Relaxed structures: F-43m ZrCoBi(110) on P21/c As2Se3(010)

2 cells of ZrCoBi(110) on 1 of As2Se3(010), with [1-10] along [100]; the film is strained by −1.0% and −2.0% in the plane and +1.3% along its normal. The learned potential PET-MAD placed the film on the substrate, for up to three pairs of terminations. DFT then relaxed up to 6 Å on each side of the interface, with the rest of the substrate held and the rest of the film rigid, and the same atoms of each slab alone.

The interface (20 As, 22 Bi, 22 Co, 30 Se and 22 Zr atoms), relaxed in r2SCAN+rVV10:
116
Lattice="4.3063 0 0 -0.1093 12.1222 0 0 0 61.44" pbc="T T F"
Se 2.314 10.37 6.664
Se 2.379 4.961 6.82
As 3.853 12.05 7.514
As 3.94 3.297 7.656
Se 0.331 7.639 7.713
Se 2.532 1.573 8.653
As 1.745 9.346 8.747
As 1.745 6.024 8.866
Se 0.171 11.004 9.571
Se 0.216 4.325 9.748
Se 4.123 7.921 11.648
Se 4.177 1.185 11.933
As 2.615 6.195 12.496
As 2.608 2.859 12.714
Se 1.805 10.65 12.76
Se 4.013 4.589 13.721
As 0.4 8.92 13.767
As 0.517 0.134 13.986
Se 1.97 7.246 14.548
Se 2.025 1.86 14.833
Se 2.172 10.262 16.639
Se 2.227 4.877 16.924
As 3.68 11.988 17.487
As 3.797 3.203 17.705
Se 0.184 7.533 17.751
Se 2.391 1.472 18.712
As 1.589 9.264 18.758
As 1.582 5.927 18.977
Se 0.02 10.938 19.539
Se 0.074 4.201 19.824
Se 4.123 7.921 21.63
Se 4.177 1.185 21.915
As 2.615 6.195 22.478
As 2.608 2.859 22.696
Se 1.805 10.65 22.742
Se 4.013 4.589 23.703
As 0.4 8.92 23.749
As 0.517 0.134 23.968
Se 1.97 7.246 24.53
Se 2.025 1.86 24.815
Se 2.426 10.903 26.74
Se 2.495 4.412 26.977
As 4.08 0.317 27.953
As 4.016 2.892 28.147
Se 1.61 7.682 28.302
As 3.122 9.562 28.593
As 3.142 5.867 28.777
Se 2.579 1.454 29.443
Se 2.219 4.636 30.802
Se 2.157 10.446 30.904
Bi 0.045 7.57 32.435
Bi 0.128 1.539 32.453
Zr 0.052 4.543 32.5
Zr 0.003 10.583 32.5
Co 2.278 0.045 32.56
Co 2.196 6.084 32.617
Zr 2.265 1.592 34.692
Co 0.084 3.104 34.7
Zr 2.192 7.659 34.697
Co 0.023 9.173 34.678
Bi 2.171 10.69 34.747
Bi 2.226 4.621 34.765
Co 2.267 0.061 36.929
Bi 0.108 1.604 36.917
Zr 0.071 4.629 36.94
Co 2.208 6.131 36.939
Bi 0.047 7.667 36.915
Zr 0.017 10.689 36.932
Zr 2.251 1.588 39.131
Co 0.085 3.099 39.13
Bi 2.23 4.629 39.13
Zr 2.197 7.649 39.131
Co 0.03 9.161 39.13
Bi 2.176 10.69 39.13
Co 2.265 0.069 41.34
Bi 0.105 1.598 41.34
Zr 0.071 4.619 41.34
Co 2.211 6.13 41.34
Bi 0.05 7.659 41.34
Zr 0.016 10.68 41.34
Zr 2.251 1.588 43.55
Co 0.085 3.099 43.549
Bi 2.23 4.629 43.549
Zr 2.197 7.649 43.55
Co 0.03 9.161 43.549
Bi 2.176 10.69 43.549
Co 2.265 0.069 45.758
Bi 0.105 1.598 45.758
Zr 0.071 4.619 45.759
Co 2.211 6.13 45.758
Bi 0.05 7.659 45.758
Zr 0.016 10.68 45.759
Zr 2.251 1.588 47.969
Co 0.085 3.099 47.968
Bi 2.23 4.629 47.968
Zr 2.197 7.649 47.969
Co 0.03 9.161 47.968
Bi 2.176 10.69 47.968
Co 2.264 0.073 50.139
Zr 0.071 4.636 50.138
Co 2.209 6.134 50.139
Zr 0.016 10.697 50.138
Bi 0.103 1.615 50.19
Bi 0.049 7.676 50.19
Bi 2.228 4.604 52.29
Bi 2.174 10.665 52.29
Zr 2.249 1.574 52.449
Co 0.082 3.133 52.389
Zr 2.195 7.635 52.449
Co 0.027 9.194 52.389
Co 2.26 0.081 54.368
Zr 0.07 4.653 54.429
Co 2.206 6.142 54.368
Zr 0.015 10.714 54.429
Bi 0.104 1.651 54.811
Bi 0.049 7.712 54.811

The strained slab of F-43m ZrCoBi(110) alone (22 Bi, 22 Co and 22 Zr atoms), relaxed in r2SCAN+rVV10:
66
Lattice="4.3063 0 0 -0.1093 12.1222 0 0 0 35.84" pbc="T T F"
Bi 0.106 1.697 6.621
Bi 0.051 7.758 6.621
Zr 0.072 4.688 7.045
Zr 0.018 10.749 7.045
Co 2.267 0.059 7.089
Co 2.212 6.12 7.089
Zr 2.246 1.496 9.017
Zr 2.192 7.557 9.017
Co 0.079 3.093 9.057
Co 0.025 9.154 9.057
Bi 2.227 4.533 9.166
Bi 2.173 10.594 9.166
Co 2.261 0.018 11.315
Bi 0.099 1.565 11.269
Zr 0.069 4.589 11.321
Co 2.206 6.08 11.315
Bi 0.045 7.626 11.269
Zr 0.014 10.651 11.321
Zr 2.248 1.54 13.503
Co 0.081 3.052 13.502
Bi 2.227 4.581 13.502
Zr 2.193 7.601 13.503
Co 0.027 9.113 13.502
Bi 2.172 10.642 13.502
Co 2.262 0.021 15.711
Bi 0.101 1.55 15.711
Zr 0.067 4.571 15.712
Co 2.207 6.082 15.711
Bi 0.046 7.611 15.711
Zr 0.012 10.632 15.712
Zr 2.248 1.54 17.922
Co 0.081 3.052 17.921
Bi 2.227 4.581 17.921
Zr 2.193 7.601 17.922
Co 0.027 9.113 17.921
Bi 2.172 10.642 17.921
Co 2.262 0.021 20.13
Bi 0.101 1.55 20.13
Zr 0.067 4.571 20.131
Co 2.207 6.082 20.13
Bi 0.046 7.611 20.13
Zr 0.012 10.632 20.131
Zr 2.248 1.54 22.341
Co 0.081 3.052 22.34
Bi 2.227 4.581 22.34
Zr 2.193 7.601 22.341
Co 0.027 9.113 22.34
Bi 2.172 10.642 22.34
Co 2.26 0.025 24.511
Zr 0.067 4.588 24.51
Co 2.206 6.087 24.511
Zr 0.013 10.649 24.51
Bi 0.1 1.567 24.562
Bi 0.045 7.628 24.562
Bi 2.225 4.556 26.662
Bi 2.17 10.617 26.662
Zr 2.246 1.526 26.821
Co 0.079 3.085 26.76
Zr 2.191 7.587 26.821
Co 0.024 9.146 26.76
Co 2.257 0.033 28.74
Co 2.202 6.095 28.74
Zr 0.066 4.605 28.801
Zr 0.012 10.666 28.801
Bi 0.1 1.603 29.183
Bi 0.045 7.664 29.183
